Relaxed surfaces of CoCuNi4 (Pmmm)

Miller indices refer to the conventional cell with roughly a = 2.5 Å, b = 7.4 Å, c = 3.5 Å. A slab's termination, or an adsorbate's site, needn't be the most stable one. Unless it was free, the lattice is the bulk crystal's, which may come from another functional.

A (031) slab (6 Co, 6 Cu and 24 Ni atoms, net moment 27.8 μB), relaxed in r2SCAN:
36
Lattice="2.453 0 0 0 12.9148 0 0 0 24.2753" pbc="T T F"
Cu 1.227 0.65 7.055
Ni 0 2.829 7.13
Ni 1.227 4.952 7.106
Ni 1.227 9.263 7.1
Ni 0 11.371 7.109
Co 0 7.101 7.159
Ni 0 1.394 9.1
Cu 1.227 3.557 9.145
Ni 0 5.717 9.084
Ni 1.227 7.892 9.083
Co 0 10.035 9.081
Ni 1.227 12.164 9.114
Co 0 0.007 11.119
Ni 1.227 2.142 11.147
Cu 1.227 6.464 11.129
Ni 0 8.629 11.107
Ni 1.227 10.772 11.091
Ni 0 4.302 11.167
Ni 1.227 0.754 13.128
Cu 1.227 9.347 13.147
Ni 0 11.509 13.109
Co 0 2.889 13.157
Ni 1.227 5.038 13.184
Ni 0 7.182 13.168
Cu 1.227 12.254 15.131
Ni 0 1.502 15.175
Ni 1.227 3.647 15.161
Co 0 5.776 15.194
Ni 1.227 7.919 15.192
Ni 0 10.093 15.191
Ni 0 0.067 17.145
Co 0 8.71 17.116
Cu 1.227 2.246 17.22
Ni 0 4.44 17.167
Ni 1.227 6.548 17.175
Ni 1.227 10.858 17.17

A (010) slab (2 Co, 2 Cu and 8 Ni atoms, net moment 9 μB), relaxed in r2SCAN with the first 4 atoms held:
12
Lattice="2.453 0 0 0 3.5309 0 0 0 27.6635" pbc="T T F"
Ni 0 0 11.952
Cu 1.227 1.765 13.205
Ni 0 0 14.458
Ni 1.227 1.765 15.689
Ni 0 0 7.152
Ni 1.227 1.765 8.277
Co 0 0 9.488
Ni 1.227 1.765 10.727
Co 0 0 16.893
Ni 1.227 1.765 18.096
Ni 0 0 19.348
Cu 1.227 1.765 20.532

A (101) slab (6 Co, 6 Cu and 24 Ni atoms, net moment 28.1 μB), relaxed in r2SCAN:
36
Lattice="4.2994 0 0 0 7.3883 0 0 0 24.2129" pbc="T T F"
Cu 3.541 3.694 7.003
Co 1.38 0 7.148
Ni 3.533 1.227 7.123
Ni 1.381 2.436 7.081
Ni 1.381 4.952 7.081
Ni 3.533 6.161 7.123
Co 4.289 0 9.092
Ni 2.14 1.209 9.087
Ni 4.297 2.452 9.065
Cu 2.165 3.694 9.073
Ni 4.297 4.937 9.065
Ni 2.14 6.179 9.087
Co 2.905 0 11.11
Ni 0.757 1.214 11.096
Ni 2.909 2.442 11.099
Cu 0.756 3.694 11.09
Ni 2.909 4.946 11.099
Ni 0.757 6.174 11.096
Co 1.495 0 13.103
Ni 3.643 1.214 13.117
Ni 1.491 2.442 13.114
Cu 3.643 3.694 13.122
Ni 1.491 4.946 13.114
Ni 3.643 6.174 13.117
Co 0.111 0 15.121
Ni 2.26 1.209 15.126
Ni 0.103 2.452 15.148
Cu 2.235 3.694 15.14
Ni 0.103 4.937 15.148
Ni 2.26 6.179 15.126
Co 3.02 0 17.065
Ni 0.867 1.227 17.09
Ni 3.019 2.436 17.132
Ni 3.019 4.952 17.132
Ni 0.867 6.161 17.09
Cu 0.859 3.694 17.21

A (021) slab (10 Co, 10 Cu and 40 Ni atoms, net moment 46 μB), relaxed in r2SCAN:
60
Lattice="2.453 0 0 0 20.4407 0 0 0 26.9024" pbc="T T F"
Co 0 0.052 7.211
Ni 1.227 2.133 7.548
Ni 1.227 12.386 7.608
Ni 0 14.393 7.948
Ni 0 4.179 7.967
Cu 1.227 6.322 8.327
Cu 1.227 16.536 8.296
Ni 0 18.656 8.689
Ni 0 8.435 8.808
Ni 1.227 0.339 9.215
Ni 1.227 10.513 9.17
Co 0 2.462 9.64
Co 0 12.64 9.621
Ni 1.227 4.543 10.084
Ni 1.227 14.749 10.061
Ni 0 16.851 10.446
Ni 0 6.651 10.476
Cu 1.227 8.765 10.926
Cu 1.227 18.973 10.872
Ni 0 0.668 11.318
Ni 0 10.887 11.289
Ni 1.227 13.002 11.731
Ni 1.227 2.788 11.752
Co 0 4.884 12.195
Co 0 15.096 12.172
Ni 1.227 6.97 12.623
Ni 1.227 17.189 12.587
Ni 0 19.299 13.022
Ni 0 9.081 13.054
Cu 1.227 0.989 13.451
Cu 1.227 11.209 13.451
Ni 0 13.338 13.848
Ni 0 3.12 13.88
Ni 1.227 5.23 14.315
Ni 1.227 15.449 14.279
Co 0 7.322 14.73
Co 0 17.535 14.708
Ni 1.227 9.416 15.172
Ni 1.227 19.631 15.151
Ni 0 1.31 15.584
Ni 0 11.532 15.613
Cu 1.227 3.446 16.03
Cu 1.227 13.654 15.977
Ni 0 15.768 16.427
Ni 0 5.568 16.456
Ni 1.227 7.67 16.841
Ni 1.227 17.875 16.819
Co 0 9.779 17.281
Co 0 19.956 17.262
Ni 1.227 1.639 17.687
Ni 1.227 11.906 17.732
Ni 0 13.984 18.094
Ni 0 3.763 18.213
Cu 1.227 5.882 18.607
Cu 1.227 16.097 18.575
Ni 0 18.24 18.935
Ni 0 8.026 18.954
Ni 1.227 10.033 19.295
Ni 1.227 20.286 19.354
Co 0 1.926 19.691
